Crystal record: MgRuSi2O6 (C2/m)

This crystal was derived from MgRuPb2O6 (C2/m; itself a constructed crystal) by replacing Pb by Si.

Our DFT code relaxed the cell in PBEsol, with our DFT code's soft PAW datasets, plane waves to 420 eV, Gaussian smearing of 0.1 eV. A copy was also relaxed with the hybrid HSE06 (our DFT code) and the machine-learned potential MACE-MPA-0.

Computing times, on virtual CPUs of a shared AMD EPYC server
Method | k-points | One run
PBEsol (our DFT code) | 7×7×7 | 45 s on 1 CPU
r2SCAN (our DFT code) | 7×7×7 | 33 s on 1 CPU
MVS (VASP) | 7×7×7 | not given
HSE03 (our DFT code) | 7×7×7 | 64 s on 4 CPUs
HSE06 (our DFT code) | 7×7×7 | 69 s on 4 CPUs
HSE06 (VASP) | 4×4×4 | not given
MACE-MPA-0 | n/a | under 1 s on 1 CPU
PBEsol+DMFT (w2dynamics) | 8×8×8 | not given
One run is the wall time to compute the 10-atom cell from scratch, at fixed geometry with those k-points, plus any analysis of its bands, orbitals and charges, which differs between methods. DMFT's k-points and times are for primitive cells, which can have fewer atoms, and one run covers its bands and all the iterations of its loop.

An atom moved by 1.0 Å as the cell relaxed, so its bonds may not be those that it was built with. The cell's proportions changed by 48% as it relaxed. A machine-learned potential finds that this structure, once disturbed, distorts and gains at least 69 meV per atom.

The crystal is monoclinic, C2/m (No. 12), with a = 9.904 Å, b = 4.902 Å, c = 4.617 Å, β = 111.0°. Its sites are O 4i (0.304, 0, 0.571), 8j (0.372, 0.251, 0.133); Mg 2a (0, 0, 0); Ru 2d (0, 1/2, 1/2); Si 4i (0.737, 0, 0.128).

Property | PBEsol | HSE06 | MACE-MPA-0
Band gap (eV) | 0.79 | 2.55 | n/a
Formation energy (eV/atom) | −1.988 | −2.094 | −2.059
Volume per atom (Å³) | 10.46 | 10.74 | 11.33
Bulk modulus (GPa) | 122 | n/a | n/a
Harmonic-mean electron mass (m_e) | 2.201 | 0.458 | n/a
Harmonic-mean hole mass (m_e) | 2.21 | 2.33 | n/a

In PBEsol the gap is indirect; the valence edge is mainly Ru d and O p; the conduction edge is mainly Ru d. r2SCAN in our DFT code disagrees on the harmonic-mean electron mass, giving 2.836 m_e. Dynamical mean-field theory (PBEsol+DMFT in w2dynamics; U = 4.8 eV and J = 0.62 eV on Ru d; a static U of 8 eV on O p) describes the paramagnet at 600 K. Such results depend on U and J, and a gap is typically 0.6 eV off. The paramagnet is an insulator, whose states are 86% Ru d just below the gap and 74% just above. It has a gap of about 2.2 eV and no large unscreened d moment.

At 0 K, PBEsol finds it unstable, with imaginary vibration at the zone centre (down to 131i cm⁻¹).